Relaxed point defects in Li2W2O7 (P-1)

Each is one defect in a periodic cell, named by the atoms that it adds and removes. Nearby atoms may have rearranged, and its site needn't be the most stable one. Unless it was free, the lattice is the bulk crystal's, which may come from another functional.

Li in place of one W atom (Li17O56W15, charge -5), loosely relaxed in r2SCAN:
88
Lattice="3.8816 4.2988 -7.6464 10.1182 0.0482 0.0236 2.6786 -9.75 -7.6527" pbc="T T T"
O 7.117 -4.374 -14.303
O 9.709 -5.194 -13.563
O 14.981 -5.107 -13.161
O 14.018 -2.777 -13.063
W 13.113 -5.238 -13.05
O 9.029 -2.826 -13.026
W 8.117 -4.822 -12.786
O 7.55 -6.441 -12.475
O 11.522 -3.781 -12.116
O 6.567 -3.563 -12.063
O 12.385 -6.497 -12.03
O 8.483 -4.431 -10.906
O 13.543 -4.443 -10.935
O 12.497 -1.689 -10.497
O 7.525 -1.632 -10.384
W 11.959 -3.339 -10.334
Li 11.965 -6.994 -10.151
W 6.875 -3.237 -10.211
O 5.922 -5.312 -10.067
O 10.949 -5.351 -9.957
Li 6.853 -7.014 -9.753
Li 12.42 0.194 -9.585
O 10.344 -2.97 -9.482
O 5.252 -2.901 -9.518
Li 7.421 0.06 -9.405
O 13.705 -6.647 -9.193
W 4.313 -5.089 -9.22
O 8.631 -6.51 -9.057
W 9.44 -4.934 -9.042
O 14.223 0.573 -9.015
W 4.937 2.096 -9.023
Li 13.368 -8.747 -8.908
Li 9.771 1.914 -8.772
O 12.855 -3.86 -8.704
O 7.8 -3.81 -8.649
Li 9.275 -8.247 -8.421
Li 4.687 -1.252 -8.411
Li 9.933 -1.331 -8.262
O 8.726 0.153 -8.056
O 6.128 -7.485 -7.968
O 6.369 -0.596 -7.955
O 11.154 -7.695 -7.894
O 11.72 -0.572 -7.872
O 4.918 -4.87 -7.555
O 10.045 -4.792 -7.384
O 5.557 2.252 -7.365
Li 6.658 -4.061 -6.922
Li 11.937 -4.093 -6.946
Li 7.437 2.806 -6.864
O 8.259 -8.522 -6.755
Li 12.571 3.091 -6.831
O 3.812 -1.555 -6.718
O 10.619 3.311 -6.708
O 8.986 -1.826 -6.619
W 7.54 -0.435 -6.608
W 6.709 -7.417 -6.325
O 2.374 -5.919 -6.268
W 11.687 -7.47 -6.221
O 7.418 -5.79 -6.216
W 12.363 -0.378 -6.211
O 13.054 1.256 -6.22
O 6.56 -2.377 -6.029
O 7.899 1.208 -5.913
Li 4.217 -5.408 -5.785
O 11.508 -2.526 -5.818
Li 9.212 -5.426 -5.653
Li 4.922 1.494 -5.64
O 5.813 -0.168 -5.466
O 10.792 -0.122 -5.314
W 4.951 -1.933 -5.169
O 4.5 -3.659 -5.116
W 9.911 -2.199 -5.001
O 9.333 -3.822 -4.703
Li 9.489 1.25 -4.702
O 3.208 -0.95 -4.475
O 8.307 -0.998 -4.444
O 5.121 -1.791 -3.287
O 10.301 -1.782 -3.228
O 9.426 0.858 -2.787
O 4.208 0.985 -2.796
W 8.394 -0.707 -2.529
W 3.653 -0.65 -2.478
O 2.601 -2.635 -2.284
O 7.742 -2.37 -2.069
O 6.981 0.199 -2.028
O 1.94 -0.271 -1.891
O 4.408 -1.071 -0.912
O 9.616 -0.958 -0.942
